Relaxed crystal structures

Co13Ni2 (P-1), relaxed in r2SCAN:
{"group": "P-1", "cell": {"a": 4.642, "b": 6.092, "c": 6.256, "alpha": 72.1, "beta": 82.29, "gamma": 78.19}, "sites": [["Co", "1a", 0, 0, 0], ["Co", "2i", 0.1431, 0.4017, 0.6635], ["Co", "2i", 0.0674, 0.2045, 0.331], ["Co", "2i", 0.1985, 0.6027, 1.0032], ["Co", "2i", 0.3247, -0.0006, 0.6638], ["Co", "2i", 0.466, 0.398, 0.3293], ["Co", "2i", 0.3974, 0.1971, 1.0049], ["Ni", "2i", 0.2682, 0.8, 0.3334]]}
